Relaxed structures: Pmn21 AgCu2PS4(010) on I-42d CuGaS2(101)

2 cells of AgCu2PS4(010) on 3 of CuGaS2(101), with [101] along [1-3-1]; the film is strained by +5.0% and −4.6% in the plane and −0.6% along its normal. The learned potential PET-MAD placed the film on the substrate, for up to three pairs of terminations. DFT then relaxed up to 6 Å on each side of the interface, with the rest of the substrate held and the rest of the film rigid, and the same atoms of each slab alone.

The interface (12 Ag, 54 Cu, 30 Ga, 12 P and 108 S atoms), relaxed in r2SCAN+rVV10:
216
Lattice="7.9583 5.8653 0 -7.9583 5.8653 0 0 0 56" pbc="T T F"
S -6.631 5.031 7.458
S -1.326 5.031 7.458
S 3.98 5.031 7.458
S 1.266 2.735 8.445
S -1.387 8.601 8.445
S 3.919 8.601 8.445
Ga -5.686 6.636 8.583
Ga -0.381 6.636 8.583
Ga 4.925 6.636 8.583
Ga -2.661 4.394 9.137
Ga 2.645 4.394 9.137
Ga -0.008 10.259 9.137
S -3.904 6.236 9.866
S 1.401 6.236 9.866
S 6.707 6.236 9.866
Cu 0.099 2.175 10.326
Cu -2.554 8.04 10.326
Cu 2.752 8.04 10.326
S -1.339 3.873 10.968
S 3.967 3.873 10.968
S 1.314 9.738 10.968
Cu -5.339 5.646 11.549
Cu -0.033 5.646 11.549
Cu 5.272 5.646 11.549
S 1.327 1.569 12.16
S -1.326 7.435 12.16
S 3.98 7.435 12.16
Ga -2.653 3.332 12.75
Ga 2.653 3.332 12.75
Ga 0 9.197 12.75
S -3.982 5.098 13.341
S 1.324 5.098 13.341
S 6.629 5.098 13.341
Ga 0 0.999 13.933
Ga -2.653 6.865 13.933
Ga 2.653 6.865 13.933
S -1.326 2.767 14.526
S -3.979 8.632 14.526
S 1.326 8.632 14.526
Cu -5.306 4.532 15.116
Cu 0 4.532 15.116
Cu 5.306 4.532 15.116
S -6.629 6.298 15.707
S -1.324 6.298 15.707
S 3.982 6.298 15.707
Cu -2.653 2.199 16.299
Cu 2.653 2.199 16.299
Cu 0 8.065 16.299
S -3.979 3.964 16.888
S 1.326 3.964 16.888
S -1.326 9.83 16.888
Ga -2.653 5.732 17.482
Ga 2.653 5.732 17.482
Ga 0 11.597 17.482
S -1.329 1.633 18.073
S -3.982 7.498 18.073
S 1.324 7.498 18.073
Ga 0 3.399 18.665
Ga -2.653 9.264 18.665
Ga 2.653 9.264 18.665
S -6.632 5.166 19.258
S -1.326 5.166 19.258
S 3.979 5.166 19.258
Cu -5.306 6.931 19.848
Cu 0 6.932 19.848
Cu 5.306 6.931 19.848
S 1.329 2.832 20.439
S -1.324 8.698 20.439
S 3.982 8.698 20.439
Cu -2.653 4.599 21.03
Cu 2.653 4.599 21.03
Cu 0 10.464 21.03
S -3.979 6.364 21.62
S 1.326 6.364 21.62
S 6.632 6.364 21.62
Ga 0 2.266 22.213
Ga -2.653 8.131 22.213
Ga 2.653 8.131 22.213
S -1.329 4.032 22.805
S 3.977 4.032 22.805
S 1.324 9.898 22.805
Ga -5.306 5.798 23.396
Ga 0 5.798 23.396
Ga 5.306 5.799 23.396
S 1.326 1.701 23.99
S -1.326 7.566 23.99
S 3.979 7.566 23.99
Cu -2.653 3.466 24.579
Cu 2.653 3.466 24.579
Cu 0 9.331 24.579
S 1.38 5.248 25.136
S -3.968 5.245 25.155
S 6.622 5.232 25.192
Cu 0.047 1.092 25.788
Cu -2.64 7.003 25.773
Cu 2.667 7.024 25.797
S -1.268 2.891 26.295
S -3.983 8.756 26.337
S 1.304 8.786 26.351
Ga 0.089 4.633 26.905
Ga -5.318 4.662 26.896
Ga 5.267 4.67 26.953
S -1.169 6.458 27.429
S -6.613 6.422 27.603
S 3.947 6.431 27.605
Ga -2.557 2.287 28.067
Ga 2.725 2.299 28.179
Ga 0.03 8.261 28.192
S -3.886 4.092 28.576
S 1.392 4.099 28.706
Cu -2.814 6 28.756
S -1.39 10.039 28.788
Cu -0.251 0.239 29.137
Cu 2.643 5.929 29.458
S -3.806 7.635 29.826
S -1.567 1.807 30.046
S 1.204 7.676 29.983
Cu -0.107 3.436 30.247
Cu 4.804 3.874 30.241
Cu 2.697 9.287 30.179
S 3.529 5.172 31.527
Cu -0.026 1.189 31.779
S -4.517 4.817 31.846
S 0.166 10.689 31.905
S 0.028 4.917 31.992
Cu -4.075 7.077 32.024
Cu 0.031 7.204 31.97
S 1.871 2.214 32.392
Cu 3.858 7.177 32.504
P 1.84 4.262 32.661
Ag 5.721 4.341 32.819
S -2.046 7.653 32.987
P 1.824 10.073 32.964
S -1.988 1.791 33.119
Ag -2.421 4.255 33.065
S 1.865 8.009 33.084
S 2.042 4.671 34.712
Ag -5.936 7.341 34.804
S -6.01 4.867 34.927
P -1.999 7.207 35.052
P 5.999 7.206 35.135
S 5.973 5.145 35.294
S -1.955 5.167 35.371
Ag 2.016 7.076 35.443
Cu -4.013 4.313 35.856
Cu 0.098 4.314 35.876
Cu 3.983 4.281 35.882
Cu 0.005 10.157 35.921
S -0.239 2.052 36.025
S -3.714 7.902 35.993
S -0.335 7.946 36.039
S 4.324 7.968 36.086
S -4.272 4.989 38.066
S 0.261 4.976 38.083
S 3.686 4.989 38.066
S 0.261 10.842 38.083
Cu -0.035 1.352 38.207
Cu -3.942 7.22 38.2
Cu -0.035 7.218 38.207
Cu 4.017 7.22 38.2
S 2.004 2.217 38.753
S 2.004 8.082 38.753
P 1.984 4.265 38.983
P 1.984 10.13 38.983
Ag -2.013 4.294 39.158
Ag -2.013 10.16 39.158
S -1.984 1.805 39.295
S -1.984 7.67 39.295
S -5.964 4.744 41.007
S 1.995 4.744 41.007
Ag -5.99 7.235 41.152
Ag 1.968 7.235 41.152
P -1.994 7.197 41.32
P 5.964 7.197 41.32
S -1.977 5.15 41.554
S 5.981 5.15 41.554
Cu -4.019 4.287 42.096
Cu 0.04 4.288 42.102
Cu 3.939 4.287 42.096
Cu 0.04 10.153 42.102
S -0.292 2.056 42.237
S -3.714 7.912 42.222
S -0.292 7.921 42.237
S 4.244 7.912 42.222
S -4.236 4.998 44.256
S 0.266 5.007 44.257
S 3.723 4.998 44.256
S 0.266 10.872 44.257
Cu -0.061 1.383 44.437
Cu -3.926 7.241 44.419
Cu -0.06 7.248 44.437
Cu 4.033 7.241 44.419
S 1.99 2.235 44.917
S 1.99 8.1 44.917
P 1.993 4.286 45.128
P 1.994 10.151 45.128
S -1.997 1.787 45.541
Ag -1.977 4.306 45.496
S -1.997 7.652 45.541
Ag -1.977 10.171 45.496
S -5.963 4.845 47.14
S 1.995 4.845 47.14
Ag 1.921 1.526 47.397
Ag 1.921 7.391 47.397
P -2.009 7.214 47.62
P 5.949 7.214 47.62
Cu -3.917 4.088 47.684
Cu -0.042 4.077 47.685
Cu 4.041 4.088 47.684
Cu -0.042 9.943 47.685
S -1.986 5.163 47.965
S 5.973 5.163 47.965
S -3.715 7.903 48.516
S 4.243 7.903 48.516
S -0.33 2.054 48.56
S -0.33 7.92 48.56

The strained slab of Pmn21 AgCu2PS4(010) alone (12 Ag, 24 Cu, 12 P and 48 S atoms), relaxed in r2SCAN+rVV10:
96
Lattice="7.9583 5.8653 0 -7.9583 5.8653 0 0 0 30.24" pbc="T T F"
S -4.465 5.042 6.691
S 3.499 5.042 6.696
S 0.076 4.925 6.963
S 0.072 10.794 6.959
S 1.951 2.255 7.357
S 1.947 8.12 7.35
Cu 0.058 1.179 7.609
Cu -4.073 7.04 7.621
Cu 0.058 7.041 7.61
Cu 3.883 7.045 7.621
P 1.859 4.317 7.713
P 1.854 10.183 7.709
Ag -2.496 4.377 8.077
Ag 5.478 4.376 8.069
S -2.012 1.893 8.16
S -2.011 7.756 8.161
S -5.962 4.731 9.785
S 1.998 4.736 9.788
Ag -5.979 7.259 9.805
Ag 1.978 7.264 9.802
P -1.992 7.224 10.178
P 5.966 7.224 10.177
S -1.959 5.178 10.431
S 5.997 5.178 10.429
Cu -4.006 4.301 10.863
Cu 0.081 4.309 10.905
Cu 3.953 4.3 10.864
Cu 0.079 10.175 10.905
S -3.731 7.922 11.049
S 4.227 7.922 11.049
S -0.261 2.069 11.052
S -0.261 7.935 11.053
S -4.267 4.992 13.079
S 0.266 4.979 13.095
S 3.691 4.992 13.079
S 0.266 10.845 13.095
Cu -0.03 1.355 13.22
Cu -3.937 7.223 13.213
Cu -0.03 7.22 13.22
Cu 4.022 7.223 13.213
S 2.009 2.22 13.765
S 2.009 8.085 13.765
P 1.989 4.268 13.995
P 1.989 10.133 13.995
Ag -2.008 4.297 14.171
Ag -2.008 10.162 14.171
S -1.979 1.808 14.308
S -1.979 7.673 14.308
S -5.959 4.747 16.02
S 2 4.747 16.02
Ag -5.985 7.238 16.165
Ag 1.973 7.238 16.165
P -1.989 7.2 16.333
P 5.969 7.2 16.333
S -1.972 5.153 16.566
S 5.986 5.153 16.566
Cu -4.014 4.29 17.109
Cu 0.045 4.291 17.115
Cu 3.944 4.29 17.109
Cu 0.045 10.156 17.115
S -0.287 2.059 17.25
S -3.709 7.915 17.235
S -0.287 7.924 17.25
S 4.249 7.915 17.235
S -4.231 5.001 19.269
S 0.271 5.01 19.27
S 3.728 5.001 19.269
S 0.271 10.875 19.27
Cu -3.921 7.244 19.432
Cu 4.038 7.244 19.432
Cu -0.056 1.386 19.45
Cu -0.056 7.251 19.45
S 1.995 2.237 19.929
S 1.995 8.103 19.929
P 1.998 4.289 20.141
P 1.998 10.154 20.141
Ag -1.972 4.308 20.509
Ag -1.972 10.174 20.509
S -1.992 1.79 20.554
S -1.992 7.655 20.554
S -5.958 4.848 22.153
S 2 4.848 22.153
Ag 1.926 1.529 22.41
Ag 1.926 7.394 22.41
P -2.004 7.217 22.633
P 5.954 7.217 22.633
Cu -3.912 4.091 22.697
Cu -0.037 4.08 22.697
Cu 4.046 4.091 22.697
Cu -0.037 9.945 22.697
S -1.981 5.166 22.978
S 5.978 5.166 22.978
S -3.71 7.906 23.529
S 4.248 7.906 23.529
S -0.325 2.057 23.573
S -0.325 7.922 23.573

The interface (12 Ag, 54 Cu, 30 Ga, 12 P and 108 S atoms), relaxed in r2SCAN+rVV10:
216
Lattice="7.9583 5.8653 0 -7.9583 5.8653 0 0 0 56" pbc="T T F"
S -1.647 1.563 7.376
S -4.299 7.428 7.376
S 1.006 7.428 7.376
Cu -0.073 0.267 7.93
Cu -2.726 6.132 7.93
Cu 2.58 6.132 7.93
Cu -0.305 2.854 8.582
Cu -2.958 8.719 8.582
Cu 2.348 8.719 8.582
S -6.537 4.95 8.882
S -1.231 4.95 8.882
S 4.074 4.95 8.882
Ga -5.22 6.821 9.333
Ga 0.085 6.821 9.333
Ga 5.391 6.821 9.333
S 1.361 2.685 10.039
S -1.292 8.55 10.039
S 4.013 8.55 10.039
Ga -2.66 4.486 10.628
Ga 2.645 4.486 10.628
Ga -0.008 10.351 10.628
S -3.987 6.245 11.213
S 1.318 6.245 11.213
S 6.624 6.245 11.213
Cu 0.001 2.138 11.79
Cu -2.652 8.004 11.79
Cu 2.654 8.004 11.79
S -1.324 3.899 12.389
S 3.982 3.899 12.389
S 1.329 9.764 12.389
Cu -5.306 5.665 12.981
Cu 0 5.665 12.981
Cu 5.306 5.665 12.981
S 1.326 1.565 13.57
S -1.326 7.43 13.57
S 3.979 7.43 13.57
Ga -2.653 3.332 14.164
Ga 2.653 3.332 14.164
Ga 0 9.197 14.164
S -3.982 5.098 14.755
S 1.324 5.098 14.755
S 6.629 5.098 14.755
Ga 0 0.999 15.347
Ga -2.653 6.865 15.347
Ga 2.653 6.865 15.347
S -1.326 2.767 15.94
S -3.979 8.632 15.94
S 1.326 8.632 15.94
Cu -5.306 4.532 16.53
Cu 0 4.532 16.53
Cu 5.306 4.532 16.53
S -6.629 6.298 17.121
S -1.324 6.298 17.121
S 3.982 6.298 17.121
Cu -2.653 2.199 17.712
Cu 2.653 2.199 17.712
Cu 0 8.065 17.712
S -3.979 3.964 18.302
S 1.326 3.964 18.302
S -1.326 9.83 18.302
Ga -2.653 5.732 18.895
Ga 2.653 5.732 18.895
Ga 0 11.597 18.895
S -1.329 1.633 19.487
S -3.982 7.498 19.487
S 1.324 7.498 19.487
Ga 0 3.399 20.078
Ga -2.653 9.264 20.078
Ga 2.653 9.264 20.078
S -6.632 5.166 20.672
S -1.326 5.166 20.672
S 3.979 5.166 20.672
Cu -5.306 6.931 21.261
Cu 0 6.932 21.261
Cu 5.306 6.931 21.261
S 1.329 2.832 21.853
S -1.324 8.698 21.853
S 3.982 8.698 21.853
Cu -2.653 4.599 22.444
Cu 2.653 4.599 22.444
Cu 0 10.464 22.444
S -3.979 6.364 23.034
S 1.326 6.364 23.034
S 6.632 6.364 23.034
Ga 0 2.266 23.627
Ga -2.653 8.131 23.627
Ga 2.653 8.131 23.627
S -1.329 4.032 24.219
S 3.977 4.032 24.219
S 1.324 9.898 24.219
Ga -5.305 5.801 24.793
Ga -0.008 5.813 24.796
Ga 5.319 5.783 24.814
S 1.359 1.714 25.389
S -1.335 7.57 25.42
S 3.984 7.556 25.4
Cu -2.668 3.473 25.997
Cu 2.699 3.47 26.047
Cu 0.063 9.286 26.039
S 1.344 5.263 26.537
S -3.989 5.248 26.559
S 6.653 5.187 26.576
Cu 0.083 1.035 27.146
Cu -2.675 7.018 27.198
Cu 2.689 7 27.211
S -1.198 2.87 27.628
S -4 8.765 27.879
S 1.378 8.766 27.853
Ga -0.041 4.77 28.278
Ga 5.346 4.682 28.383
Ga -5.321 4.777 28.369
Ga -2.93 2.469 28.937
S -6.702 6.418 29.019
S -1.391 6.446 28.995
S 3.988 6.393 28.997
Ga -0.088 8.21 29.514
Ga 2.447 2.401 29.56
S -3.756 4.26 29.921
S 1.272 4.295 30.008
S -1.347 9.958 30.192
S -4.503 7.49 31.73
S 0.302 7.316 31.789
Cu -0.164 11.073 31.875
Cu 0.089 5.048 31.956
Cu -4.082 5.234 32.012
S 0.089 1.579 32.077
S 3.669 7.35 32.07
S 1.823 10.165 32.49
Ag -2.102 8.014 32.7
Cu 3.8 5.265 32.813
P 1.962 8.134 32.812
P 1.799 2.211 32.971
S -2.024 4.787 33.01
S 1.87 4.263 33.087
Ag -2.143 2.297 33.173
S 5.91 4.665 33.256
S 1.982 1.605 34.944
Ag -5.883 4.997 34.911
S 1.828 7.75 34.873
P -1.992 5.205 35.084
P 5.963 5.184 35.249
S -2.042 7.266 35.244
Ag 2.122 5.332 35.376
S 5.922 7.228 35.536
Cu 3.835 8.07 35.937
Cu 0.032 2.261 35.955
Cu -4.044 8.051 35.96
Cu -0.127 8.134 36.002
S -3.666 4.46 36.072
S -0.295 4.499 36.055
S -0.258 10.373 36.108
S 4.301 4.391 36.203
S 0.258 1.543 38.139
S 0.258 7.409 38.139
S -4.276 7.422 38.156
S 3.683 7.422 38.156
Cu -3.979 5.181 38.281
Cu -0.073 5.178 38.273
Cu 3.979 5.181 38.281
Cu -0.073 11.044 38.273
S 1.94 4.316 38.826
S 1.94 10.181 38.826
P 1.96 2.268 39.056
P 1.961 8.133 39.056
Ag -2.002 2.238 39.232
Ag -2.002 8.104 39.232
S -2.03 4.728 39.369
S 5.928 4.728 39.369
S 1.949 1.789 41.08
S 1.949 7.654 41.08
Ag -5.982 5.163 41.226
Ag 1.976 5.163 41.226
P -2.02 5.201 41.394
P 5.938 5.201 41.394
S -2.037 7.248 41.627
S 5.921 7.248 41.627
Cu 0.005 2.245 42.169
Cu -4.054 8.11 42.175
Cu 0.005 8.111 42.169
Cu 3.904 8.11 42.175
S -3.722 4.477 42.311
S -0.3 4.486 42.295
S 4.236 4.477 42.311
S -0.3 10.351 42.295
S 0.222 1.535 44.33
S -4.28 7.391 44.331
S 0.222 7.4 44.33
S 3.678 7.391 44.331
Cu -3.954 5.15 44.511
Cu 4.005 5.15 44.511
Cu -0.089 5.157 44.493
Cu -0.089 11.022 44.493
S 1.954 4.298 44.99
S 1.954 10.163 44.99
P 1.951 2.247 45.202
P 1.951 8.112 45.202
Ag -2.037 2.227 45.57
S -2.017 4.746 45.615
S 5.941 4.746 45.615
Ag -2.037 8.093 45.57
S 1.949 1.688 47.213
S 1.949 7.553 47.213
Ag -5.936 5.007 47.471
Ag 2.023 5.007 47.471
P -2.005 5.184 47.694
P 5.954 5.184 47.694
Cu -0.097 2.444 47.758
Cu -3.972 8.321 47.758
Cu -0.097 8.31 47.758
Cu 3.986 8.321 47.758
S -2.028 7.235 48.039
S 5.93 7.235 48.039
S -3.684 4.479 48.634
S -0.299 4.495 48.59
S 4.274 4.479 48.634
S -0.299 10.36 48.59
